Relaxed structures from a DFT study of C on Al's site next to interstitial O in Al2O3 (R-3c)

They can include metastable forms, forms that only their symmetry keeps from distorting, and reference structures, such as a clean host or a free molecule. Many lattices were held, and may come from another functional. Learned potentials proposed many of the starting structures, and made any amorphous part.

A supercell with the defect (75 Al, 1 C and 115 O atoms, net moment 1 μB), relaxed in HSE06:
191
Lattice="4.7596 10.9917 -4.3321 7.1393 -9.6178 -4.3321 -11.8989 -1.374 -4.3321" pbc="T T T"
Al 0.045 0.058 -11.087
Al 0.085 -2.868 -10.666
Al -2.393 1.387 -10.559
Al 2.402 1.375 -10.58
O -0.942 -4.165 -9.785
O -3.338 -3.31 -9.787
O 1.686 -2.884 -9.756
O -3.487 0.311 -9.757
O -3.1 2.915 -9.756
O -0.913 4.121 -9.752
O -3.104 5.406 -9.754
O -3.129 -5.528 -9.743
O 4.032 -1.259 -9.746
O 1.46 0.004 -9.737
O 6.222 -0.003 -9.741
O -0.712 1.209 -9.721
O 4.038 1.265 -9.744
O 1.652 2.854 -9.746
O -2.558 -1.648 -9.632
O -0.451 -1.444 -9.48
C -1.589 -1.849 -8.951
Al -4.805 -5.53 -8.911
Al 0.016 -5.519 -8.92
Al 2.392 -1.373 -8.895
Al 7.145 -1.387 -8.92
Al -4.758 2.704 -8.926
Al 0.003 2.761 -8.902
Al 4.766 2.754 -8.903
Al -2.371 6.876 -8.909
Al -2.443 -4.296 -8.482
Al -4.764 -8.254 -8.431
Al 2.389 -4.126 -8.434
Al -4.633 -0.062 -8.406
Al 4.77 0.011 -8.42
Al 9.508 0.001 -8.376
Al -2.383 4.128 -8.436
Al 2.383 4.133 -8.424
Al -4.756 8.238 -8.419
Al 0.03 0.071 -8.305
O -1.556 -2.603 -7.834
O 7.85 -2.675 -7.651
O -3.822 -9.606 -7.583
O -6.403 -8.367 -7.569
O -1.647 -8.36 -7.581
O -4.038 -6.78 -7.576
O 0.726 -6.75 -7.59
O -6.225 -5.504 -7.588
O -1.457 -5.509 -7.585
O 3.295 -5.496 -7.589
O -4.027 -4.273 -7.563
O 0.728 -4.22 -7.596
O 5.48 -4.246 -7.589
O -6.411 -2.651 -7.566
O 3.109 -2.639 -7.583
O 5.662 -1.39 -7.589
O -6.389 -0.125 -7.576
O 3.123 -0.101 -7.575
O -4.03 1.506 -7.551
O 0.765 1.53 -7.557
O 5.488 1.494 -7.585
O -6.218 2.752 -7.574
O -1.44 2.763 -7.587
O 3.301 2.759 -7.582
O 8.056 2.774 -7.642
O -4.021 4.008 -7.589
O 0.734 4.026 -7.587
O 5.475 4.029 -7.611
O -6.383 5.586 -7.604
O -1.651 5.609 -7.593
O 3.115 5.624 -7.601
O -3.835 6.869 -7.582
O 0.927 6.881 -7.59
O -1.651 8.129 -7.574
O -4.033 9.725 -7.573
O 10.447 -1.392 -7.543
O 0.974 -1.348 -7.519
O -1.565 -0.055 -7.459
O 7.858 -0.131 -7.549
O 10.266 1.454 -7.515
O -6.422 8.126 -7.541
O -3.895 -1.36 -7.424
Al 9.496 -2.823 -6.83
Al -7.112 1.354 -6.755
Al -0.002 5.506 -6.756
Al 4.762 5.498 -6.752
Al -7.145 -6.87 -6.741
Al -2.387 -6.889 -6.731
Al 2.377 -6.869 -6.742
Al 4.741 -2.772 -6.739
Al -4.752 -2.749 -6.724
Al 0.094 -2.737 -6.685
Al -2.366 1.407 -6.733
Al 2.403 1.386 -6.72
Al 7.136 1.443 -6.697
Al -4.711 5.471 -6.747
Al -2.373 9.616 -6.736
Al -4.757 -5.501 -6.256
Al 0 -5.502 -6.267
Al 4.748 -5.502 -6.265
Al -7.124 -1.378 -6.251
Al 7.045 -1.369 -6.294
Al -2.444 -1.264 -6.305
Al -9.509 2.674 -6.275
Al -4.753 2.736 -6.269
Al 4.732 2.762 -6.262
Al -2.377 6.876 -6.263
Al 2.379 6.869 -6.268
Al 7.143 6.869 -6.253
Al 2.383 -9.613 -6.245
Al 2.409 -1.349 -6.237
Al 0.011 2.762 -6.245
O -0.736 -3.992 -5.467
O 4.035 -9.736 -5.392
O 1.641 -8.122 -5.43
O 6.397 -8.147 -5.4
O -0.926 -6.87 -5.425
O 3.831 -6.859 -5.426
O -3.102 -5.611 -5.418
O 1.643 -5.595 -5.425
O 6.394 -5.632 -5.418
O -5.476 -4.012 -5.412
O 4.012 -4.017 -5.421
O 6.172 -2.782 -5.43
O -8.066 -2.747 -5.409
O -3.261 -2.744 -5.44
O 1.474 -2.739 -5.398
O -10.255 -1.497 -5.399
O -5.51 -1.497 -5.354
O -0.744 -1.506 -5.444
O 4.039 -1.476 -5.404
O -7.865 0.104 -5.411
O 1.648 0.119 -5.401
O 6.42 0.1 -5.402
O -3.112 0.154 -5.371
O -10.449 1.337 -5.422
O -5.682 1.372 -5.406
O -0.908 1.41 -5.377
O 3.828 1.372 -5.413
O -7.864 2.621 -5.419
O 1.658 2.64 -5.41
O -3.105 2.652 -5.412
O 6.296 2.695 -5.42
O -5.482 4.229 -5.423
O -0.73 4.238 -5.421
O 4.009 4.252 -5.434
O -3.288 5.492 -5.422
O 1.457 5.489 -5.438
O 6.215 5.496 -5.423
O -0.734 6.756 -5.437
O 4.026 6.762 -5.415
O 1.663 8.353 -5.406
O 6.405 8.357 -5.409
O 3.838 9.619 -5.397
Al 4.738 -8.233 -4.561
Al -2.38 -4.108 -4.587
Al 2.379 -4.124 -4.564
Al -9.509 -0.011 -4.573
Al -4.764 0.001 -4.559
Al -0.014 0.002 -4.578
Al 4.788 0.023 -4.554
Al -2.38 4.118 -4.575
Al 2.375 4.12 -4.587
Al 4.752 8.243 -4.603
Al 2.371 -6.86 -4.105
Al -4.758 -2.736 -4.088
Al -0.009 -2.737 -4.077
Al 4.751 -2.741 -4.089
Al -7.137 1.366 -4.098
Al -2.384 1.377 -4.083
Al 2.379 1.364 -4.083
Al -0.015 5.471 -4.119
Al 4.775 5.468 -4.118
O 3.101 -5.375 -3.256
O 0.913 -4.114 -3.256
O 0.919 4.1 -3.266
O 3.114 5.351 -3.276
O -1.647 -2.855 -3.245
O 3.103 -2.858 -3.245
O -4.026 -1.262 -3.233
O 0.725 -1.262 -3.246
O -6.218 0.004 -3.237
O -1.457 -0.006 -3.242
O 3.304 0 -3.24
O -4.032 1.265 -3.233
O 0.728 1.254 -3.237
O 3.119 2.843 -3.25
O -1.658 2.858 -3.243
Al -2.381 -1.372 -2.388
Al 2.384 -1.37 -2.404
Al -0.01 2.737 -2.412
Al -0.004 0 -1.922
